Relaxed structures from a DFT study of Y on Ti's site in TiO2 (I41/amd)

They can include metastable forms and reference structures, such as a clean host or a free molecule. Learned potentials proposed many of the starting structures, and made any amorphous part.

A periodic cell (O108Ti53Y, charge -1), relaxed in HSE06:
162
Lattice="-3.7593 7.5187 9.5863 -7.5187 3.7593 -9.5863 -13.1577 -1.8797 4.7931" pbc="T T T"
Ti -9.392 3.764 -7.176
O -11.287 3.778 -6.794
O -7.509 3.758 -6.768
O -13.176 3.73 -5.225
O -9.387 3.734 -5.219
Ti -15.047 3.768 -4.792
Ti -11.287 3.76 -4.836
Ti -7.517 3.761 -4.791
O -11.284 5.562 -4.47
O -15.008 1.897 -4.36
O -11.265 1.853 -4.388
O -7.502 1.877 -4.374
O -3.748 1.882 -4.374
O -7.529 5.639 -4.371
O -18.769 1.892 -4.342
O -11.277 7.365 -2.97
O -11.274 3.734 -2.847
O -18.811 3.772 -2.809
O -15.062 3.775 -2.815
O -7.513 3.757 -2.818
Ti -18.788 1.89 -2.379
Ti -15.04 1.899 -2.397
Ti -11.264 1.87 -2.421
Ti -7.515 1.878 -2.402
Ti -3.758 1.878 -2.396
Ti -15.042 5.648 -2.389
Ti -11.276 5.594 -2.442
Ti -7.52 5.64 -2.396
O -16.917 1.905 -1.969
O -13.156 1.9 -2.006
O -9.391 1.874 -1.994
O -5.64 1.882 -1.978
O -16.924 5.639 -1.962
O -13.164 5.623 -1.98
O -9.395 5.617 -1.983
O -18.792 1.894 -0.403
O -15.041 1.932 -0.427
O -11.264 1.927 -0.446
O -7.525 1.884 -0.428
O -3.762 1.868 -0.418
O -18.806 5.634 -0.412
O -7.519 5.649 -0.42
O -15.043 5.661 -0.415
O -11.274 5.674 -0.445
O -11.279 9.399 -0.165
Ti -16.91 1.887 0.005
Ti -13.151 1.9 -0.045
Ti -9.404 1.884 -0.008
Ti -5.647 1.872 -0.004
Ti -20.68 5.647 0.005
Ti -16.922 5.644 0.01
Ti -13.152 5.646 -0.009
Ti -9.407 5.642 -0.004
Ti -5.641 5.637 -0.001
Ti -13.181 9.394 0.081
Ti -9.399 9.4 0.083
O -13.151 0.09 0.317
O -9.421 0.005 0.416
O -5.692 0.004 0.429
O -1.909 0.005 0.439
O -16.922 3.765 0.429
O -13.148 3.804 0.414
O -9.394 3.768 0.413
O -5.653 3.755 0.405
O -16.965 7.504 0.447
O -13.183 7.516 0.453
O -9.364 7.511 0.451
O -13.158 1.917 1.944
O -16.919 1.881 1.979
O -9.399 1.887 1.964
O -5.665 1.879 1.97
O -1.841 1.881 1.973
O -20.655 5.635 1.985
O -16.912 5.631 1.995
O -13.138 5.644 1.994
O -9.425 5.631 1.98
O -5.638 5.629 1.976
O -16.937 9.397 2.008
O -13.193 9.401 2.048
O -9.349 9.399 2.051
Ti -9.408 0.005 2.39
Ti -5.658 0.002 2.399
Ti -13.156 0.058 2.351
Ti -16.916 3.756 2.403
Ti -13.153 3.779 2.391
Ti -9.4 3.761 2.392
Ti -5.65 3.751 2.38
Ti -20.632 7.516 2.444
Ti -16.908 7.504 2.423
Ti -13.149 7.511 2.422
Ti -9.388 7.507 2.415
O -3.761 3.71 2.744
O -15.041 0.023 2.809
O -11.279 0.034 2.812
O -7.535 0.024 2.816
O -18.795 3.753 2.819
O -15.034 3.763 2.814
O -11.277 3.753 2.82
O -7.532 3.773 2.81
O -18.772 7.515 2.849
O -15.031 7.505 2.819
O -11.267 7.531 2.826
O -7.52 7.479 2.822
O -22.402 7.517 2.971
O -13.156 -0.024 4.348
O -5.652 3.731 4.343
O -9.406 -0.005 4.373
O -16.914 3.743 4.376
O -13.153 3.755 4.373
O -9.397 3.76 4.375
O -16.89 7.505 4.39
O -13.142 7.501 4.385
O -9.388 7.501 4.392
O -20.6 7.524 4.471
Ti -3.762 3.759 4.711
Ti -15.032 -0.007 4.784
Ti -11.286 0.004 4.794
Ti -15.035 3.755 4.787
Ti -11.279 3.76 4.794
Ti -7.523 3.767 4.794
Ti -18.798 7.527 4.838
Ti -15.04 7.521 4.794
Ti -11.274 7.515 4.801
Ti -7.512 7.513 4.803
O -3.76 5.639 4.959
O -15.02 1.869 5.195
O -11.279 1.878 5.213
O -7.514 1.887 5.214
O -18.771 5.628 5.221
O -15.02 5.623 5.202
O -11.274 5.634 5.214
O -7.495 5.637 5.239
O -15.05 3.748 6.762
O -11.272 3.758 6.767
O -7.553 3.759 6.775
O -18.816 7.527 6.795
O -15.024 7.511 6.769
O -11.282 7.515 6.774
O -7.542 7.521 6.779
Ti -15.026 1.869 7.173
Ti -11.28 1.881 7.195
Ti -18.802 5.632 7.177
Ti -15.03 5.63 7.166
Ti -11.298 5.634 7.196
Ti -7.577 5.637 7.237
Y -3.765 5.645 7.19
O -16.921 5.674 7.54
O -13.15 1.906 7.607
O -13.163 5.619 7.594
O -9.436 5.639 7.643
O -5.805 5.635 7.764
O -15.03 1.845 9.137
O -18.802 5.668 9.149
O -15.035 5.664 9.134
O -11.323 5.629 9.173
O -7.609 5.632 9.271
Ti -16.914 5.662 9.507
Ti -13.166 5.633 9.597
Ti -9.419 5.632 9.632
O -13.193 3.755 10.032
O -16.913 5.805 11.41
O -13.142 5.645 11.568

A periodic cell (O108Ti53Y, charge -1), relaxed in DD-r2SCAN (16.6% exact exchange):
162
Lattice="-3.7584 7.5168 9.5413 -7.5168 3.7584 -9.5413 -13.1544 -1.8792 4.7706" pbc="T T T"
Ti -9.389 3.762 -7.142
O -11.283 3.777 -6.769
O -7.506 3.752 -6.743
O -13.17 3.728 -5.193
O -9.385 3.732 -5.187
Ti -15.042 3.766 -4.77
Ti -11.283 3.756 -4.813
Ti -7.514 3.758 -4.768
O -11.281 5.561 -4.455
O -11.261 1.851 -4.376
O -7.499 1.875 -4.361
O -3.747 1.881 -4.361
O -7.526 5.636 -4.358
O -18.762 1.89 -4.328
O -15.004 1.895 -4.347
O -11.272 7.362 -2.95
O -11.27 3.732 -2.829
O -18.807 3.77 -2.788
O -15.056 3.772 -2.795
O -7.51 3.755 -2.798
Ti -18.783 1.889 -2.367
Ti -15.035 1.896 -2.386
Ti -11.261 1.869 -2.41
Ti -7.513 1.877 -2.39
Ti -3.757 1.877 -2.385
Ti -15.038 5.645 -2.378
Ti -11.273 5.592 -2.431
Ti -7.517 5.637 -2.385
O -16.911 1.905 -1.966
O -13.152 1.898 -2.004
O -9.388 1.874 -1.991
O -5.638 1.88 -1.975
O -16.919 5.635 -1.96
O -13.16 5.621 -1.978
O -9.391 5.614 -1.981
O -18.787 1.893 -0.395
O -15.036 1.93 -0.418
O -11.26 1.925 -0.437
O -7.522 1.882 -0.419
O -3.76 1.867 -0.409
O -18.8 5.631 -0.403
O -7.516 5.646 -0.411
O -15.038 5.658 -0.406
O -11.271 5.671 -0.436
O -11.276 9.395 -0.154
Ti -16.904 1.885 0.005
Ti -13.146 1.9 -0.045
Ti -9.4 1.883 -0.008
Ti -5.644 1.87 -0.004
Ti -1.872 1.87 -0.009
Ti -20.674 5.644 0.005
Ti -16.917 5.641 0.01
Ti -13.148 5.645 -0.009
Ti -9.403 5.64 -0.004
Ti -5.638 5.635 -0.001
Ti -13.179 9.391 0.081
Ti -9.394 9.396 0.084
O -13.147 0.087 0.309
O -9.417 0.004 0.408
O -5.689 0.002 0.42
O -1.909 0.004 0.43
O -16.916 3.763 0.42
O -13.144 3.802 0.405
O -9.39 3.766 0.404
O -5.652 3.753 0.396
O -16.959 7.501 0.438
O -13.18 7.513 0.444
O -9.359 7.508 0.442
O -13.154 1.916 1.941
O -16.914 1.879 1.976
O -9.394 1.885 1.962
O -5.665 1.877 1.967
O -1.836 1.878 1.97
O -20.648 5.632 1.982
O -16.908 5.629 1.992
O -13.132 5.641 1.99
O -9.423 5.628 1.978
O -5.632 5.627 1.974
O -16.932 9.393 2.006
O -13.192 9.398 2.046
O -9.342 9.396 2.049
Ti -13.152 0.057 2.339
Ti -9.404 0.004 2.379
Ti -5.655 0.001 2.387
Ti -5.648 3.749 2.368
Ti -16.911 3.754 2.391
Ti -13.148 3.777 2.38
Ti -9.397 3.758 2.381
Ti -20.626 7.513 2.432
Ti -16.903 7.502 2.411
Ti -13.145 7.508 2.411
Ti -9.385 7.504 2.404
O -3.759 3.704 2.723
O -15.036 0.022 2.789
O -11.274 0.035 2.793
O -7.531 0.022 2.797
O -11.273 3.749 2.8
O -18.789 3.751 2.799
O -15.029 3.761 2.794
O -7.529 3.773 2.789
O -18.766 7.511 2.83
O -15.026 7.5 2.799
O -11.264 7.53 2.806
O -7.517 7.473 2.802
O -22.396 7.513 2.951
O -13.152 -0.026 4.334
O -5.649 3.728 4.329
O -9.402 -0.007 4.36
O -16.909 3.74 4.362
O -13.149 3.753 4.36
O -9.393 3.758 4.36
O -16.885 7.502 4.377
O -13.138 7.497 4.372
O -9.385 7.497 4.379
O -20.596 7.521 4.456
Ti -3.759 3.755 4.688
Ti -11.282 0.001 4.771
Ti -15.029 3.752 4.764
Ti -11.275 3.757 4.771
Ti -7.519 3.765 4.771
Ti -18.79 7.524 4.815
Ti -15.034 7.516 4.771
Ti -11.27 7.512 4.779
Ti -7.508 7.509 4.781
O -3.758 5.637 4.926
O -15.014 1.867 5.164
O -11.275 1.876 5.182
O -7.511 1.885 5.183
O -18.767 5.626 5.189
O -15.015 5.621 5.17
O -11.271 5.631 5.183
O -7.491 5.635 5.208
O -15.048 3.747 6.737
O -11.267 3.756 6.742
O -7.552 3.757 6.75
O -15.017 7.509 6.743
O -11.279 7.512 6.749
O -18.811 7.524 6.77
O -7.539 7.518 6.754
Ti -15.022 1.868 7.138
Ti -18.797 5.63 7.143
Ti -15.026 5.627 7.132
Ti -11.276 1.879 7.161
Ti -11.294 5.631 7.163
Ti -7.574 5.635 7.203
Y -3.764 5.642 7.157
O -16.915 5.675 7.497
O -13.146 1.906 7.565
O -13.159 5.615 7.552
O -9.433 5.636 7.601
O -5.803 5.631 7.721
O -15.026 1.842 9.1
O -11.319 5.627 9.137
O -18.796 5.667 9.113
O -15.031 5.662 9.098
O -7.605 5.63 9.233
Ti -16.908 5.661 9.461
Ti -13.163 5.63 9.552
Ti -9.418 5.629 9.587
O -13.189 3.753 9.978
O -16.907 5.802 11.363
O -13.138 5.642 11.521

A periodic cell (O108Ti53Y, charge -1), relaxed in r2SCAN:
162
Lattice="-3.7774 7.5549 9.5809 -7.5549 3.7774 -9.5809 -13.221 -1.8887 4.7904" pbc="T T T"
Ti -9.436 3.781 -7.172
O -11.34 3.797 -6.802
O -7.545 3.77 -6.775
O -13.237 3.746 -5.211
O -9.432 3.751 -5.206
Ti -15.119 3.786 -4.79
Ti -11.341 3.776 -4.834
Ti -7.553 3.778 -4.788
O -11.337 5.591 -4.477
O -15.079 1.904 -4.368
O -11.317 1.861 -4.398
O -7.537 1.884 -4.382
O -3.766 1.89 -4.382
O -7.563 5.665 -4.379
O -18.857 1.9 -4.349
O -11.33 7.401 -2.959
O -18.904 3.789 -2.796
O -15.133 3.792 -2.804
O -11.328 3.751 -2.839
O -7.548 3.774 -2.806
Ti -18.877 1.898 -2.377
Ti -15.111 1.906 -2.396
Ti -11.317 1.878 -2.421
Ti -7.55 1.886 -2.401
Ti -3.775 1.885 -2.395
Ti -11.329 5.619 -2.44
Ti -15.113 5.674 -2.388
Ti -7.555 5.665 -2.395
O -16.997 1.916 -1.978
O -13.218 1.909 -2.017
O -9.435 1.884 -2.003
O -5.666 1.89 -1.987
O -13.226 5.649 -1.99
O -9.439 5.643 -1.992
O -17.004 5.664 -1.972
O -18.882 1.902 -0.393
O -15.112 1.939 -0.417
O -11.317 1.935 -0.436
O -7.56 1.89 -0.418
O -3.779 1.876 -0.407
O -18.895 5.659 -0.402
O -15.114 5.687 -0.405
O -11.328 5.699 -0.434
O -7.554 5.674 -0.41
O -11.333 9.443 -0.154
Ti -16.99 1.895 0.005
Ti -13.213 1.91 -0.046
Ti -9.447 1.892 -0.009
Ti -5.673 1.88 -0.003
Ti -1.882 1.88 -0.008
Ti -20.779 5.673 0.005
Ti -17.002 5.669 0.01
Ti -13.215 5.673 -0.009
Ti -9.451 5.669 -0.004
Ti -5.667 5.664 -0.001
Ti -13.246 9.438 0.082
Ti -9.442 9.444 0.084
O -13.213 0.086 0.307
O -9.465 0.004 0.406
O -5.717 0.001 0.418
O -1.918 0.003 0.428
O -17.001 3.782 0.419
O -13.211 3.82 0.404
O -9.437 3.784 0.403
O -5.681 3.771 0.394
O -17.046 7.539 0.437
O -9.406 7.546 0.44
O -13.245 7.551 0.443
O -17 1.888 1.988
O -13.221 1.925 1.951
O -9.442 1.894 1.973
O -5.694 1.886 1.979
O -1.845 1.888 1.982
O -20.753 5.661 1.993
O -16.994 5.657 2.004
O -13.199 5.67 2.002
O -9.473 5.657 1.989
O -5.659 5.655 1.986
O -17.019 9.44 2.018
O -13.261 9.445 2.058
O -9.389 9.443 2.061
Ti -9.452 0.003 2.389
Ti -5.684 0 2.397
Ti -13.219 0.057 2.351
Ti -16.997 3.772 2.402
Ti -13.215 3.795 2.39
Ti -9.444 3.776 2.391
Ti -5.676 3.767 2.378
Ti -16.989 7.539 2.422
Ti -13.211 7.546 2.421
Ti -9.432 7.542 2.413
Ti -20.73 7.551 2.442
O -3.777 3.722 2.731
O -15.112 0.023 2.797
O -11.332 0.036 2.801
O -7.57 0.023 2.805
O -18.884 3.77 2.807
O -15.106 3.78 2.802
O -11.331 3.768 2.808
O -7.567 3.793 2.797
O -18.862 7.55 2.84
O -15.103 7.538 2.807
O -7.554 7.511 2.81
O -11.321 7.57 2.813
O -22.512 7.552 2.96
O -13.219 -0.027 4.356
O -9.45 -0.007 4.381
O -5.678 3.746 4.351
O -16.995 3.758 4.384
O -13.215 3.771 4.382
O -9.441 3.776 4.381
O -16.971 7.539 4.399
O -13.205 7.534 4.393
O -9.432 7.534 4.399
O -20.702 7.559 4.478
Ti -3.779 3.775 4.708
Ti -11.34 0.002 4.792
Ti -15.106 3.772 4.784
Ti -11.332 3.777 4.791
Ti -7.558 3.785 4.79
Ti -7.547 7.548 4.8
Ti -18.887 7.563 4.836
Ti -15.111 7.555 4.791
Ti -11.327 7.551 4.798
O -3.777 5.666 4.945
O -15.09 1.877 5.183
O -11.331 1.885 5.201
O -7.548 1.894 5.201
O -15.09 5.649 5.189
O -18.861 5.654 5.207
O -11.327 5.66 5.2
O -7.529 5.663 5.226
O -15.126 3.766 6.769
O -11.323 3.775 6.774
O -7.591 3.777 6.781
O -15.093 7.547 6.775
O -18.907 7.562 6.803
O -11.336 7.55 6.78
O -7.578 7.556 6.785
Ti -15.097 1.877 7.169
Ti -11.332 1.889 7.191
Ti -18.891 5.657 7.173
Ti -15.101 5.655 7.162
Ti -11.35 5.659 7.192
Ti -7.613 5.663 7.232
Y -3.783 5.671 7.186
O -17 5.705 7.525
O -13.212 1.918 7.593
O -13.225 5.644 7.58
O -9.48 5.666 7.631
O -5.83 5.66 7.749
O -15.102 1.851 9.142
O -15.106 5.69 9.139
O -18.891 5.695 9.154
O -11.376 5.655 9.178
O -7.642 5.657 9.275
Ti -16.994 5.691 9.501
Ti -13.229 5.659 9.591
Ti -9.466 5.657 9.628
O -13.255 3.772 10.016
O -16.993 5.83 11.414
O -13.205 5.67 11.572
